Relaxed structures from a DFT study of these cases:
- (cyclopentadienyl)tris(dimethylamido)hafnium adsorbed on a full inhibitor layer of CF3COOH (bound by CF3COOH + NH2* → C2O2F3* + NH3; 3.4 per nm²) on amorphous Si3N4 with 4.3 NH2 and 4.3 NH per nm²
- the reaction N-H* + HfCp(NMe2)3 → N-Hf(C5H5)(NMe2)2* + HNMe2 (HfCp(NMe2)3 = (cyclopentadienyl)tris(dimethylamido)hafnium) at a full inhibitor layer of CF3COOH (bound by CF3COOH + NH2* → C2O2F3* + NH3; 3.4 per nm²) on amorphous Si3N4 with 4.3 NH2 and 4.3 NH per nm²
- the reaction [C2F3O2]* + HfCp(NMe2)3 → NMe2* + [C2F3O2]Hf(C5H5)(NMe2)2 (HfCp(NMe2)3 = (cyclopentadienyl)tris(dimethylamido)hafnium) at a full inhibitor layer of CF3COOH (bound by CF3COOH + NH2* → C2O2F3* + NH3; 3.4 per nm²) on amorphous Si3N4 with 4.3 NH2 and 4.3 NH per nm²
- (cyclopentadienyl)tris(dimethylamido)hafnium adsorbed on a full inhibitor layer of CF3COOH (bound by CF3COOH + NH2* → C2O2F3* + NH3; 3.4 per nm²), less one molecule per cell, on amorphous Si3N4 with 4.3 NH2 and 4.3 NH per nm²
- the reaction N-H* + HfCp(NMe2)3 → N-Hf(C5H5)(NMe2)2* + HNMe2 (HfCp(NMe2)3 = (cyclopentadienyl)tris(dimethylamido)hafnium) at a full inhibitor layer of CF3COOH (bound by CF3COOH + NH2* → C2O2F3* + NH3; 3.4 per nm²), less one molecule per cell, on amorphous Si3N4 with 4.3 NH2 and 4.3 NH per nm²
- the reaction [C2F3O2]* + HfCp(NMe2)3 → NMe2* + [C2F3O2]Hf(C5H5)(NMe2)2 (HfCp(NMe2)3 = (cyclopentadienyl)tris(dimethylamido)hafnium) at a full inhibitor layer of CF3COOH (bound by CF3COOH + NH2* → C2O2F3* + NH3; 3.4 per nm²), less one molecule per cell, on amorphous Si3N4 with 4.3 NH2 and 4.3 NH per nm²

They can include metastable forms and reference structures, such as a clean host or a free molecule. Learned potentials proposed many of the starting structures, and made any amorphous part.

A slab (C6F9H22N43O6Si31), relaxed in r2SCAN+rVV10 with the first 39 atoms held:
117
Lattice="10.7284 0 0 0.5929 10.8538 0 0 0 25" pbc="T T F"
H 2.188 4.547 6
H 5.754 2.33 6.18
H 10.494 4.261 6.169
H 3.997 7.335 6.398
H 6.981 8.052 6.418
H 3.483 2.948 6.589
H 6.258 10.457 6.727
H 5.228 4.859 6.786
Si 1.007 4.577 6.898
H 1.956 8.568 7.009
H 10.335 1.802 7.179
N 3.734 6.919 7.282
Si 5.192 1.868 7.478
N 3.711 2.662 7.536
N 8.811 6.255 7.483
H 2.967 10.382 7.474
N 5.474 0.144 7.553
H 8.732 0.884 7.606
H 11.187 8.916 7.608
N 0.959 6.191 7.706
Si 7.428 7.49 7.714
N 8.138 0.096 7.828
Si 4.791 5.75 7.882
Si 2.231 7.385 7.867
N 10.335 8.554 8.019
N 1.193 3.546 8.275
Si 10.277 6.88 8.401
N 3.258 10.443 8.433
Si 10.619 2.415 8.501
N 6.178 6.616 8.522
Si 6.697 0.455 8.707
N 6.376 2.136 8.839
Si 2.889 3.427 8.774
Si 9.291 9.658 8.783
Si 8.696 4.95 8.914
N 7.897 8.588 8.904
N 9.094 3.269 8.985
N 3.942 4.813 9.137
N 2.371 7.853 9.543
Si 2.261 0.797 9.611
N 0.539 1.137 9.557
Si 3.481 9.263 9.636
Si 7.497 3.026 9.85
N 9.801 5.958 9.791
N 7.274 4.74 9.893
N 3.084 2.259 9.989
N 4.978 8.641 10.032
Si 6.639 8.917 10.035
Si 6.418 6.195 10.212
N 7.098 10.53 10.342
N 9.64 10.521 10.316
Si 3.931 5.095 10.826
N 3.416 10.565 10.808
Si 10.524 0.259 10.891
Si 1.954 7.08 11.105
N 7.051 7.579 11.074
N 5.009 6.293 11.243
N 2.299 5.349 11.273
N 7.795 2.463 11.471
Si 10.03 5.756 11.459
Si 8.415 10.348 11.513
Si 3.685 2.444 11.603
N 4.658 3.79 11.587
Si 4.683 7.943 11.636
N 0.961 9.676 11.606
N 10.523 4.121 11.841
N 11.099 7.063 11.751
N 4.748 1.258 12.227
N 3.021 7.993 12.152
N 10.499 1.357 12.261
Si 9.426 2.762 12.307
Si 1.452 4.225 12.294
Si 4.379 10.706 12.254
Si 10.629 8.58 12.436
N 8.945 8.862 12.368
N 2.223 2.699 12.538
H 5.027 4.042 12.502
N 8.733 6.029 12.543
Si 7.936 7.501 12.492
Si 6.456 1.784 12.585
N 5.269 9.272 12.613
N 7.394 0.392 12.9
Si 2.125 9.363 12.854
Si 1.294 1.382 13.165
H 8.518 5.318 13.238
N 2.937 10.833 13.311
H 5.445 9.13 13.6
H 7.922 10.703 13.75
N 6.18 2.822 13.889
N 9.036 3.213 13.913
O 1.408 4.878 13.889
O 7.017 7.617 13.918
N 0.843 8.819 13.875
H 6.81 3.542 14.206
O 3.637 5.165 14.173
H 5.313 2.791 14.404
H 9.793 3.644 14.428
H 8.585 2.536 14.513
C 2.503 5.158 14.572
O 0.782 1.723 14.739
H 0.923 8.184 14.653
O 7.056 5.587 14.931
C 6.748 6.741 14.874
F 4.737 7.827 15.495
C 1.591 2.04 15.738
O 2.742 2.369 15.671
C 2.166 5.551 16.029
C 5.934 7.441 15.988
F 1.884 6.874 16.075
F 6.57 8.545 16.408
F 1.089 4.9 16.489
F 3.186 5.32 16.836
F 10.359 2.509 17.012
F 5.733 6.641 17.017
C 0.833 1.917 17.081
F 0.64 0.619 17.361
F 1.523 2.467 18.071

A slab (C17F9H45HfN46O6Si31), relaxed in r2SCAN+rVV10 with the first 39 atoms held:
155
Lattice="10.7284 0 0 0.5929 10.8538 0 0 0 30" pbc="T T F"
H 2.188 4.547 6
H 5.754 2.33 6.18
H 10.494 4.261 6.169
H 3.997 7.335 6.398
H 6.981 8.052 6.418
H 3.483 2.948 6.589
H 6.258 10.457 6.727
H 5.228 4.859 6.786
Si 1.007 4.577 6.898
H 1.956 8.568 7.009
H 10.335 1.802 7.178
N 3.734 6.919 7.282
Si 5.192 1.868 7.478
N 3.711 2.662 7.536
N 8.811 6.255 7.483
H 2.967 10.382 7.474
N 5.474 0.144 7.553
H 8.732 0.884 7.606
H 11.187 8.916 7.608
N 0.959 6.191 7.706
Si 7.428 7.49 7.714
N 8.138 0.096 7.828
Si 4.791 5.75 7.882
Si 2.231 7.385 7.867
N 10.335 8.554 8.019
N 1.193 3.546 8.275
Si 10.277 6.88 8.401
N 3.258 10.443 8.433
Si 10.619 2.415 8.501
N 6.178 6.616 8.522
Si 6.697 0.455 8.707
N 6.376 2.136 8.839
Si 2.889 3.427 8.774
Si 9.291 9.658 8.783
Si 8.696 4.95 8.914
N 7.897 8.588 8.904
N 9.094 3.269 8.985
N 3.942 4.813 9.137
N 2.371 7.853 9.543
Si 2.26 0.795 9.617
N 0.539 1.141 9.561
Si 3.484 9.262 9.636
Si 7.495 3.028 9.844
N 9.802 5.961 9.785
N 7.274 4.74 9.89
N 3.076 2.262 10
N 4.979 8.638 10.037
Si 6.638 8.918 10.034
Si 6.417 6.194 10.212
N 7.094 10.53 10.342
N 9.636 10.532 10.313
Si 3.931 5.087 10.827
N 3.426 10.561 10.808
Si 10.517 0.276 10.896
Si 1.961 7.075 11.105
N 7.044 7.582 11.076
N 5.009 6.286 11.24
N 2.302 5.344 11.283
Si 10.038 5.758 11.446
N 7.788 2.464 11.464
Si 8.414 10.354 11.509
Si 3.668 2.439 11.623
N 4.648 3.783 11.597
Si 4.692 7.935 11.641
N 0.962 9.69 11.598
N 11.104 7.067 11.744
N 10.526 4.118 11.808
N 4.743 1.255 12.245
N 3.026 7.99 12.15
N 10.473 1.366 12.266
Si 9.417 2.778 12.289
Si 1.443 4.214 12.294
Si 4.381 10.695 12.262
Si 10.636 8.587 12.421
N 8.952 8.865 12.355
H 5.01 4.036 12.514
N 8.728 6.022 12.513
Si 7.941 7.504 12.483
Si 6.451 1.791 12.57
N 2.22 2.696 12.577
N 5.281 9.256 12.631
Si 2.134 9.371 12.835
N 7.384 0.394 12.903
Si 1.255 1.395 13.237
H 8.575 5.282 13.198
N 2.945 10.828 13.311
H 5.408 9.1 13.626
H 7.838 10.671 13.722
N 6.208 2.867 13.854
N 9.012 3.321 13.877
O 1.344 4.91 13.874
O 7.06 7.515 13.931
N 0.854 8.821 13.864
H 6.796 3.652 14.082
O 3.568 5.035 14.282
H 8.427 2.719 14.441
H 9.855 3.527 14.407
H 5.422 2.801 14.483
C 2.414 5.12 14.605
H 0.936 8.134 14.596
H 9.666 0.73 14.715
N 0.762 1.778 14.838
C 7.373 6.834 15.033
H 2.666 2.551 15.318
F 9.718 6.863 15.268
H 4.399 0.418 15.361
O 6.822 5.854 15.429
C 10.417 1.009 15.455
F 8.714 8.738 15.683
H 3.193 9.326 15.727
C 1.824 2.045 15.793
C 8.601 7.409 15.794
H 0.068 0.082 15.905
C 2.033 5.57 16.034
C 5.119 10.4 15.986
F 1.955 6.925 16.053
H 2.207 1.114 16.239
H 9.939 1.602 16.245
C 4.169 9.373 16.188
F 0.856 5.097 16.446
O 4.906 2.798 16.521
H 1.454 2.671 16.613
C 6.243 10.122 16.805
F 2.962 5.216 16.918
H 7.133 10.733 16.878
F 8.565 7.093 17.085
C 4.7 8.461 17.134
H 4.222 7.564 17.499
C 5.989 8.917 17.508
C 4.702 2.72 17.707
H 1.836 8.521 17.667
H 0.608 9.792 17.809
F 5.612 4.914 18.01
H 6.649 8.436 18.213
C 1.438 9.289 18.325
O 4.151 1.749 18.363
Hf 4.425 10.58 18.424
C 5.138 3.861 18.663
N 2.473 10.22 18.702
H 0.602 1.013 19.091
H 1.016 8.793 19.211
F 4.116 4.268 19.435
F 6.109 3.406 19.484
C 1.371 0.406 19.588
H 6.358 0.273 19.676
H 2.17 1.09 19.904
N 5.149 10.205 20.272
C 6.533 10.564 20.518
H 1.529 10.833 20.502
H 7.168 9.68 20.678
H 3.546 9.189 21.152
H 6.032 0.353 21.404
C 4.583 9.449 21.366
H 5.137 8.516 21.545
H 4.608 10.026 22.302

A slab (C6F6H28N44O4Si31), relaxed in r2SCAN+rVV10 with the first 39 atoms held:
119
Lattice="10.7284 0 0 0.5929 10.8538 0 0 0 30" pbc="T T F"
H 2.188 4.547 6
H 5.754 2.33 6.18
H 10.494 4.261 6.169
H 3.997 7.335 6.398
H 6.981 8.052 6.417
H 3.483 2.948 6.589
H 6.258 10.457 6.727
H 5.228 4.859 6.786
Si 1.007 4.577 6.898
H 1.956 8.568 7.009
H 10.335 1.802 7.178
N 3.734 6.919 7.282
Si 5.192 1.868 7.478
N 3.711 2.662 7.536
N 8.811 6.255 7.483
H 2.967 10.382 7.474
N 5.474 0.144 7.553
H 8.732 0.884 7.606
H 11.187 8.916 7.608
N 0.959 6.191 7.706
Si 7.428 7.49 7.714
N 8.138 0.096 7.828
Si 4.791 5.75 7.882
Si 2.231 7.385 7.867
N 10.335 8.554 8.019
N 1.193 3.546 8.275
Si 10.277 6.88 8.401
N 3.258 10.443 8.433
Si 10.619 2.415 8.501
N 6.178 6.616 8.522
Si 6.697 0.455 8.707
N 6.376 2.136 8.839
Si 2.889 3.427 8.774
Si 9.291 9.658 8.783
Si 8.696 4.95 8.914
N 7.897 8.588 8.904
N 9.094 3.269 8.985
N 3.942 4.813 9.137
N 2.371 7.853 9.543
Si 2.254 0.794 9.616
N 0.533 1.137 9.562
Si 3.484 9.264 9.636
Si 7.496 3.03 9.842
N 9.806 5.955 9.786
N 7.271 4.74 9.884
N 3.071 2.262 9.996
N 4.98 8.64 10.041
Si 6.641 8.913 10.038
Si 6.42 6.195 10.212
N 7.097 10.527 10.348
N 9.638 10.513 10.322
Si 3.931 5.098 10.824
N 3.418 10.563 10.806
Si 10.519 0.268 10.904
Si 1.952 7.08 11.106
N 7.07 7.573 11.066
N 5.013 6.294 11.243
N 2.301 5.35 11.279
Si 10.034 5.751 11.45
N 7.788 2.469 11.462
Si 8.414 10.343 11.519
Si 3.669 2.444 11.613
N 4.654 3.788 11.585
Si 4.676 7.942 11.645
N 0.959 9.682 11.612
N 11.095 7.066 11.749
N 10.53 4.119 11.835
N 4.743 1.259 12.228
N 3.016 7.988 12.157
N 10.483 1.364 12.27
Si 9.42 2.77 12.297
Si 1.453 4.224 12.303
Si 4.376 10.699 12.258
Si 10.632 8.582 12.441
N 8.943 8.864 12.4
H 5.009 4.06 12.495
N 8.712 6 12.505
Si 7.944 7.487 12.486
Si 6.445 1.785 12.557
N 2.231 2.706 12.576
N 5.264 9.259 12.636
N 7.39 0.402 12.898
Si 2.131 9.373 12.855
Si 1.268 1.402 13.243
H 8.627 5.328 13.265
N 2.948 10.831 13.311
H 5.287 9.099 13.642
H 7.899 10.727 13.754
N 6.2 2.824 13.882
N 9.004 3.269 13.9
O 1.391 4.956 13.871
O 7.006 7.475 13.894
N 0.85 8.823 13.876
H 6.81 3.594 14.108
O 3.623 5.109 14.2
H 5.305 2.875 14.339
H 8.462 2.606 14.442
H 9.856 3.451 14.427
C 2.477 5.231 14.551
H 0.927 8.199 14.663
H 9.755 0.687 14.782
N 0.802 1.814 14.842
C 7.019 8.16 15.018
H 2.664 2.708 15.245
F 9.268 7.339 15.281
C 10.507 1.008 15.502
O 6.071 8.727 15.486
F 8.883 9.434 15.711
C 1.875 2.161 15.766
C 8.368 8.196 15.785
H 0.204 0.105 15.959
C 2.167 5.78 15.966
F 2.382 7.11 15.987
H 2.332 1.271 16.219
H 10.02 1.591 16.292
F 0.907 5.563 16.348
H 1.489 2.793 16.572
F 2.983 5.223 16.861
F 8.179 7.897 17.066

A molecule (C11F3H17HfN2O2), relaxed in r2SCAN+rVV10:
36
C11F3H17HfN2O2
O 1.389 1.281 -1.182
C 0.608 1.348 -2.17
O -0.451 0.691 -2.228
C 1.025 2.237 -3.355
F 1.981 1.607 -4.062
F 0.002 2.486 -4.172
F 1.523 3.403 -2.932
Hf 0.086 -0.222 -0.121
C -0.108 -2.221 -1.603
C 1.285 -2.001 -1.45
C 1.616 -2.229 -0.099
C 0.426 -2.568 0.592
C -0.638 -2.579 -0.345
H -0.669 -2.095 -2.516
H 1.968 -1.697 -2.23
H 2.597 -2.123 0.338
H 0.338 -2.791 1.644
H -1.673 -2.795 -0.128
C 0.93 1.744 1.788
N 1.013 0.301 1.597
C 1.848 -0.288 2.616
H 0.267 2.208 1.05
H 0.525 1.99 2.78
H 1.913 2.222 1.692
H 1.445 -0.093 3.619
H 1.923 -1.367 2.49
H 2.865 0.129 2.593
C -2.289 0.603 1.75
N -1.806 0.307 0.415
C -2.929 0.145 -0.493
H -2.968 -0.183 2.114
H -1.462 0.684 2.454
H -2.855 1.546 1.766
H -2.595 -0.108 -1.499
H -3.515 1.072 -0.567
H -3.613 -0.644 -0.145

A molecule (C11F3H17HfN2O2), relaxed in r2SCAN+rVV10:
36
C11F3H17HfN2O2
O 0.76 0.836 -2.088
C -0.408 1.231 -2.282
O -1.349 0.964 -1.488
C -0.743 2.025 -3.557
F 0.342 2.579 -4.095
F -1.279 1.187 -4.465
F -1.633 2.989 -3.309
Hf -0.003 -0.231 -0.129
C -0.444 -2.2 -1.647
C 0.961 -2.094 -1.482
C 1.266 -2.357 -0.13
C 0.048 -2.613 0.547
C -1.006 -2.534 -0.398
H -0.988 -2.037 -2.565
H 1.667 -1.82 -2.251
H 2.249 -2.34 0.316
H -0.051 -2.839 1.598
H -2.057 -2.665 -0.192
C 2.856 0.815 0.162
N 1.554 0.698 0.797
C 1.651 1.067 2.196
H 2.816 0.515 -0.885
H 3.219 1.851 0.193
H 3.606 0.192 0.674
H 1.971 2.113 2.308
H 0.693 0.943 2.698
H 2.393 0.448 2.723
C -1.672 1.443 1.495
N -1.381 0.024 1.328
C -2.265 -0.765 2.151
H -1.563 1.749 2.545
H -0.984 2.064 0.91
H -2.691 1.687 1.171
H -3.319 -0.588 1.893
H -2.149 -0.51 3.214
H -2.064 -1.829 2.04

A molecule (C11F3H17HfN2O2), relaxed in r2SCAN+rVV10:
36
C11F3H17HfN2O2
O -0.061 1.401 -1.758
C 1.192 1.379 -1.876
O 1.907 0.629 -1.177
C 1.842 2.258 -2.959
F 1.212 3.428 -3.079
F 3.126 2.492 -2.698
F 1.763 1.618 -4.141
Hf 0.017 -0.183 -0.146
C -0.987 -2.055 -1.538
C 0.337 -1.902 -2.005
C 1.219 -2.283 -0.964
C 0.443 -2.641 0.157
C -0.924 -2.495 -0.197
H -1.887 -1.827 -2.088
H 0.628 -1.554 -2.985
H 2.297 -2.254 -1.013
H 0.818 -2.967 1.115
H -1.77 -2.703 0.44
C 2.264 -0.34 1.918
N 0.944 0.187 1.622
C 0.448 0.961 2.745
H 2.672 -0.889 1.068
H 2.967 0.471 2.149
H 2.245 -1.015 2.786
H 1.146 1.771 2.997
H -0.516 1.407 2.509
H 0.337 0.339 3.646
C -2.661 1.569 -0.266
N -1.798 0.581 0.347
C -2.487 -0.089 1.436
H -2.96 2.334 0.463
H -2.158 2.064 -1.093
H -3.585 1.109 -0.647
H -1.831 -0.797 1.951
H -3.375 -0.637 1.086
H -2.824 0.635 2.192
